Relaxed surfaces of LiInI4O12 (P-1)

Miller indices refer to the conventional cell with roughly a = 5.0 Å, b = 6.6 Å, c = 8.7 Å, alpha = 84.9°, beta = 89.2°, gamma = 89.3°. A slab's termination, or an adsorbate's site, needn't be the most stable one. Unless it was free, the lattice is the bulk crystal's, which may come from another functional.

A (001) slab (8 I, 2 In, 2 Li and 24 O atoms), relaxed in r2SCAN+rVV10:
36
Lattice="4.8075 0 0 0.0971 6.4559 0 0 0 30.0527" pbc="T T F"
O 1.18 0.613 7.338
O 1.099 4.28 7.264
I 0.197 5.718 7.854
I 2.443 2.391 8.514
O 3.411 3.84 9.142
O 3.482 1.085 9.178
O 0.713 5.648 9.63
O 1.183 2.395 9.825
In 4.809 3.967 10.744
Li 4.71 0.73 10.794
O 3.633 5.551 11.656
O 4.101 2.342 11.934
O 1.302 0.472 12.363
O 1.373 4.169 12.374
I 2.397 5.576 12.998
I 4.742 2.263 13.676
O 3.771 0.779 14.133
O 3.646 3.502 14.399
O 1.204 5.095 15.654
O 0.982 1.362 15.919
I 0.109 6.334 16.377
I 2.454 3.021 17.055
O 3.452 1.668 17.69
O 3.478 4.428 17.679
O 0.749 6.254 18.119
O 1.218 3.045 18.396
Li 0.043 1.411 19.259
In 4.849 4.629 19.308
O 3.668 6.201 20.228
O 4.138 2.949 20.423
O 1.272 1.056 20.875
O 1.44 4.757 20.911
I 2.408 6.205 21.539
I 4.654 2.879 22.199
O 3.573 1.527 22.714
O 3.752 4.317 22.788

A (001) slab (12 I, 3 In, 3 Li and 36 O atoms), relaxed in r2SCAN+rVV10 with the first 22 atoms held:
54
Lattice="4.8075 0 0 0.0971 6.4559 0 0 0 38.5397" pbc="T T F"
O 3.814 0.727 14.12
O 3.668 3.432 14.396
O 1.183 5.164 15.657
O 0.939 1.413 15.932
I 4.898 6.383 16.378
I 2.432 3.057 17.042
O 3.478 4.439 17.63
O 3.419 1.71 17.663
O 0.713 6.296 18.109
O 1.223 3.103 18.386
Li 4.772 1.427 19.27
In 4.82 4.655 19.27
O 3.61 6.207 20.153
O 4.12 3.014 20.431
O 1.317 1.144 20.877
O 1.355 4.871 20.91
I 2.401 6.253 21.498
I 4.743 2.927 22.162
O 3.796 1.441 22.607
O 3.65 4.146 22.883
O 1.165 5.878 24.144
O 0.922 2.127 24.419
O 1.206 0.57 7.327
O 1.13 4.236 7.252
I 0.226 5.672 7.842
I 2.473 2.344 8.502
O 3.439 3.792 9.132
O 3.51 1.036 9.169
O 0.741 5.601 9.618
O 1.211 2.349 9.812
In 4.838 3.921 10.734
Li 4.743 0.684 10.781
O 3.666 5.502 11.651
O 4.131 2.294 11.92
O 1.342 0.43 12.352
O 1.401 4.128 12.365
I 2.429 5.53 12.99
I 4.777 2.216 13.662
I 4.767 0.638 24.877
I 2.404 3.78 25.55
O 3.394 2.424 26.188
O 3.432 5.182 26.175
O 0.604 0.56 26.62
O 1.167 3.808 26.889
Li 4.801 2.17 27.759
In 4.803 5.389 27.806
O 3.525 0.505 28.728
O 4.092 3.709 28.922
O 1.226 1.818 29.371
O 1.394 5.518 29.408
I 2.263 0.51 30.037
I 4.607 3.638 30.698
O 3.53 2.284 31.213
O 3.703 5.074 31.288
